Relaxed structures: ScCu2N2Cl

In ScCu2N2Cl, one Sc atom in 4 was replaced by Sr or Zr. All runs used one cell of 24 atoms, in which the atoms and the lattice relaxed.

Sr substituting for Sc in ScCu2N2Cl (P-6m2), 1 in 4, relaxed in r2SCAN:
{"group": "P-6m2", "cell": {"a": 6.459, "c": 8.88}, "sites": [["Cl", "1e", "2/3", "1/3", 0], ["Cl", "3j", 0.1673, 0.3346, 0], ["Cu", "2i", "2/3", "1/3", 0.2435], ["Cu", "6n", 0.1687, 0.3374, 0.2528], ["N", "2h", "1/3", "2/3", 0.3538], ["N", "6n", 0.3562, 0.1781, 0.3369], ["Sc", "3k", 0.5033, 0.0065, 0.5], ["Sr", "1b", 0, 0, 0.5]]}

Sr substituting for Sc in ScCu2N2Cl (P-6m2), 1 in 4, relaxed in PBEsol:
{"group": "P-6m2", "cell": {"a": 6.412, "c": 8.788}, "sites": [["Cl", "1e", "2/3", "1/3", 0], ["Cl", "3j", 0.1673, 0.3347, 0], ["Cu", "2i", "2/3", "1/3", 0.2449], ["Cu", "6n", 0.1688, 0.3377, 0.2539], ["N", "2h", "1/3", "2/3", 0.3513], ["N", "6n", 0.3534, 0.1767, 0.3356], ["Sc", "3k", 0.5031, 0.0062, 0.5], ["Sr", "1b", 0, 0, 0.5]]}

Zr substituting for Sc in ScCu2N2Cl (P-6m2), 1 in 4, relaxed in r2SCAN:
{"group": "P-6m2", "cell": {"a": 6.413, "c": 8.755}, "sites": [["Cl", "1e", "2/3", "1/3", 0], ["Cl", "3j", 0.1658, 0.3315, 0], ["Cu", "2i", "2/3", "1/3", 0.2541], ["Cu", "6n", 0.1701, 0.3403, 0.2515], ["N", "2h", "1/3", "2/3", 0.3503], ["N", "6n", 0.3294, 0.1647, 0.3521], ["Sc", "3k", 0.0008, 0.5004, 0.5], ["Zr", "1b", 0, 0, 0.5]]}

Zr substituting for Sc in ScCu2N2Cl (P-6m2), 1 in 4, relaxed in PBEsol:
{"group": "P-6m2", "cell": {"a": 6.367, "c": 8.665}, "sites": [["Cl", "1e", "2/3", "1/3", 0], ["Cl", "3j", 0.1658, 0.3315, 0], ["Cu", "2i", "2/3", "1/3", 0.256], ["Cu", "6n", 0.1697, 0.3393, 0.2532], ["N", "2h", "1/3", "2/3", 0.3486], ["N", "6n", 0.3298, 0.1649, 0.3499], ["Sc", "3k", 0.001, 0.5005, 0.5], ["Zr", "1b", 0, 0, 0.5]]}
